Relaxed structures: I41/a CaMoO4(101) on Pnma Ca2SiO4(110)

2 cells of CaMoO4(101) on 1 of Ca2SiO4(110), with [010] along [001]; the film is strained by +4.9% and −2.6% in the plane and −0.2% along its normal. The learned potential PET-MAD placed the film on the substrate, for up to three pairs of terminations. DFT then relaxed up to 6 Å on each side of the interface, with the rest of the substrate held and the rest of the film rigid, and the same atoms of each slab alone.

The interface (44 Ca, 16 Mo, 120 O and 14 Si atoms), relaxed in r2SCAN+rVV10:
194
Lattice="5.0723 0 0 0 13.0517 0 0 0 56" pbc="T T F"
Ca 0.03 1.262 7.6
O 3.685 12.893 8.393
O 3.659 2.364 8.753
O 1.347 1.004 9.307
Si 2.979 0.984 9.362
O 1.413 10.24 9.764
Ca 0.015 12.044 10.122
Ca 5.058 8.549 10.526
Ca 5.025 2.622 10.768
O 3.59 0.774 10.861
Si 2.142 10.373 11.22
O 3.775 10.4 11.187
O 4.145 4.394 11.58
O 4.109 7.088 11.746
O 1.489 11.734 11.9
O 1.511 9.133 12.099
Si 4.693 5.706 12.399
O 1.226 5.731 12.47
O 1.066 2.128 12.614
Ca 2.584 0.362 13.041
Ca 2.495 4.009 13.14
Ca 5.068 10.514 13.249
Ca 2.478 7.415 13.41
O 3.971 5.612 13.891
Si 0.371 2.137 14.114
O 3.821 2.138 14.077
O 3.563 9.212 14.433
O 3.564 11.824 14.475
O 1.028 0.823 14.843
O 1.026 3.435 14.885
O 1.276 10.476 15.196
Si 2.902 10.512 15.218
O 1.508 6.964 15.48
Ca 5.019 5.158 15.925
Ca 2.536 2.189 16.102
Ca 0 8.715 16.102
Ca 0.053 12.271 16.28
O 3.564 10.465 16.725
Si 2.17 6.918 16.987
O 3.796 6.954 17.009
O 4.046 0.943 17.32
O 4.044 3.555 17.362
O 1.508 5.606 17.73
O 1.51 8.218 17.772
O 1.26 2.207 18.083
Si 4.707 2.243 18.105
O 1.028 11.747 18.368
Ca 2.59 9.941 18.812
Ca 2.536 0.446 18.99
Ca 0 6.972 18.99
Ca 2.483 4.003 19.167
O 4.044 2.197 19.612
Si 0.366 11.7 19.875
O 3.812 11.737 19.896
O 3.563 5.726 20.207
O 3.564 8.338 20.249
O 1.028 10.389 20.618
O 1.026 13.001 20.66
O 1.276 6.99 20.97
Si 2.902 7.026 20.992
O 1.508 3.478 21.255
Ca 5.019 1.672 21.7
Ca 0 5.229 21.877
Ca 2.536 11.755 21.877
Ca 0.053 8.786 22.054
O 3.564 6.979 22.499
Si 2.17 3.432 22.762
O 3.796 3.468 22.784
O 4.044 0.069 23.136
O 4.046 10.509 23.095
O 1.488 2.133 23.506
O 1.523 4.728 23.555
O 1.258 11.777 23.873
Si 4.707 11.799 23.854
O 1.084 8.281 24.157
Ca 2.593 6.52 24.64
Ca 5.068 3.549 24.747
Ca 2.512 0.544 24.828
Ca 2.558 9.93 24.874
O 4.014 11.808 25.345
O 3.823 8.216 25.55
Si 0.356 8.178 25.65
O 3.546 2.273 25.998
O 3.592 4.86 26.098
O 0.896 6.774 26.305
O 0.936 9.463 26.489
O 1.287 3.562 26.813
Si 2.917 3.558 26.813
O 1.539 0.057 26.851
Ca 0.083 11.322 27.154
Ca 0.035 1.754 27.552
Ca 0.101 5.343 27.7
O 3.588 3.502 28.335
Si 2.234 12.989 28.327
O 3.856 13.011 28.379
O 1.561 11.645 28.996
O 1.588 1.237 29.137
O 1.077 4.676 30.237
Ca 0.127 12.813 30.209
Ca 2.643 2.843 30.357
O 3.892 10.996 30.712
O 4.515 6.875 30.82
Ca 0.125 9.073 30.771
O 2.174 0.103 31.406
O 1.944 7.767 31.367
O 4.49 1.43 31.525
Mo 0.13 5.414 31.54
O 3.863 4.302 31.881
Mo 2.709 11.594 31.913
O 1.238 10.59 32.109
O 1.461 2.905 32.626
O 3.87 9.236 32.705
Mo 2.664 7.949 32.957
Mo 0.226 1.707 33.072
O 1.021 5.72 33.071
O 3.476 11.941 33.47
O 3.524 6.562 33.682
O 0.877 0.216 33.787
O 3.969 2.237 34.123
Ca 2.709 4.285 34.059
O 1.399 8.508 34.07
Ca 0.15 10.633 34.24
Ca 2.73 0.394 35.312
Ca 0.165 6.86 35.313
O 1.402 2.505 35.367
O 3.95 8.989 35.416
O 4.452 4.474 35.747
O 1.916 11 35.747
O 1.913 5.421 36.13
O 4.449 11.947 36.13
Mo 0.162 3.071 36.507
Mo 2.698 9.597 36.507
O 3.985 1.853 36.836
O 1.448 8.379 36.836
O 1.442 0.429 37.354
O 3.978 6.955 37.354
Mo 2.722 5.743 37.681
Mo 0.186 12.269 37.681
O 0.964 3.391 38.063
O 3.501 9.916 38.063
O 3.499 4.342 38.449
O 0.963 10.868 38.449
O 1.459 6.3 38.797
O 3.996 12.826 38.797
Ca 2.697 1.91 38.865
Ca 0.161 8.436 38.865
Ca 0.187 4.622 40.043
Ca 2.723 11.148 40.043
O 1.428 0.234 40.114
O 3.964 6.76 40.114
O 4.452 2.188 40.469
O 1.916 8.714 40.469
O 1.913 3.135 40.851
O 4.449 9.661 40.851
Mo 0.162 0.785 41.229
Mo 2.698 7.311 41.229
O 1.448 6.093 41.558
O 3.985 12.619 41.558
O 3.978 4.669 42.076
O 1.442 11.195 42.076
Mo 2.722 3.457 42.403
Mo 0.186 9.983 42.403
O 0.964 1.105 42.785
O 3.501 7.63 42.785
O 3.499 2.056 43.17
O 0.963 8.582 43.17
O 1.472 4.053 43.496
O 4.008 10.579 43.496
Ca 0.172 6.174 43.604
Ca 2.708 12.7 43.604
Ca 0.184 2.285 44.778
Ca 2.72 8.811 44.778
O 4.043 4.48 44.858
O 1.507 11.006 44.858
O 1.935 6.467 45.182
O 4.471 12.993 45.182
O 1.889 0.886 45.738
O 4.425 7.412 45.738
Mo 2.718 5.035 45.899
Mo 0.182 11.56 45.899
O 1.48 3.775 46.13
O 4.017 10.3 46.13
O 4.124 2.317 46.939
O 1.588 8.843 46.939
Mo 2.728 1.237 47.279
Mo 0.192 7.763 47.279
O 3.385 5.214 47.509
O 0.849 11.739 47.509
Ca 0.263 3.971 47.987
O 0.766 6.273 48.017
Ca 2.799 10.497 47.987
O 3.302 12.799 48.017
O 1.698 2.107 48.409
O 4.234 8.633 48.409

The strained slab of I41/a CaMoO4(101) alone (16 Ca, 16 Mo and 64 O atoms), relaxed in r2SCAN+rVV10:
96
Lattice="5.0723 0 0 0 13.0517 0 0 0 32" pbc="T T F"
O 1.183 4.472 7.085
O 3.717 10.995 7.082
O 2.121 0.303 7.494
Ca 2.624 2.608 7.491
O 4.654 6.827 7.499
Ca 0.089 9.127 7.491
O 4.569 1.356 7.995
O 2.033 7.877 7.995
Mo 0.158 5.333 8.228
Mo 2.693 11.859 8.224
O 3.834 4.251 8.562
O 1.296 10.778 8.557
O 1.41 2.807 9.352
O 3.949 9.326 9.352
Mo 0.174 1.547 9.597
Mo 2.711 8.068 9.597
O 0.997 5.678 9.77
O 3.532 12.201 9.765
O 0.953 0.108 10.307
O 3.491 6.63 10.309
O 3.924 2.101 10.643
O 1.391 8.626 10.642
Ca 2.699 4.288 10.715
Ca 0.162 10.812 10.713
Ca 2.712 0.396 11.888
Ca 0.176 6.922 11.889
O 1.407 2.511 11.987
O 3.944 9.038 11.987
O 4.447 4.509 12.323
O 1.911 11.035 12.323
O 1.908 5.456 12.705
O 4.444 11.982 12.705
Mo 0.158 3.106 13.082
Mo 2.694 9.632 13.082
O 3.98 1.888 13.412
O 1.444 8.414 13.412
O 1.437 0.464 13.93
O 3.974 6.99 13.93
Mo 2.717 5.778 14.257
Mo 0.181 12.304 14.257
O 0.96 3.426 14.639
O 3.496 9.951 14.639
O 3.495 4.377 15.024
O 0.959 10.903 15.024
Ca 2.693 1.945 15.441
O 1.455 6.335 15.372
Ca 0.157 8.471 15.441
O 3.991 12.861 15.372
Ca 0.183 4.657 16.619
Ca 2.719 11.183 16.619
O 1.424 0.27 16.69
O 3.96 6.795 16.69
O 4.447 2.223 17.045
O 1.911 8.749 17.045
O 1.908 3.17 17.427
O 4.444 9.696 17.427
Mo 0.158 0.82 17.804
Mo 2.694 7.346 17.804
O 1.444 6.128 18.133
O 3.98 12.654 18.133
O 3.974 4.704 18.652
O 1.437 11.23 18.652
Mo 2.717 3.492 18.978
Mo 0.181 10.018 18.978
O 0.96 1.14 19.36
O 3.496 7.666 19.36
O 3.495 2.091 19.746
O 0.959 8.617 19.746
O 1.468 4.088 20.071
O 4.004 10.614 20.071
Ca 0.167 6.209 20.179
Ca 2.703 12.735 20.179
Ca 0.18 2.32 21.354
O 4.039 4.515 21.434
Ca 2.716 8.846 21.354
O 1.503 11.041 21.434
O 1.931 6.502 21.758
O 4.467 13.028 21.758
O 1.885 0.921 22.314
O 4.421 7.447 22.314
Mo 2.714 5.07 22.475
Mo 0.178 11.596 22.475
O 1.476 3.81 22.705
O 4.012 10.335 22.705
O 4.119 2.352 23.514
O 1.583 8.878 23.514
Mo 2.724 1.272 23.855
Mo 0.188 7.798 23.855
O 3.381 5.249 24.085
O 0.845 11.774 24.085
Ca 0.259 4.006 24.562
O 0.762 6.308 24.592
Ca 2.795 10.532 24.562
O 3.298 12.834 24.592
O 1.694 2.142 24.985
O 4.23 8.668 24.985
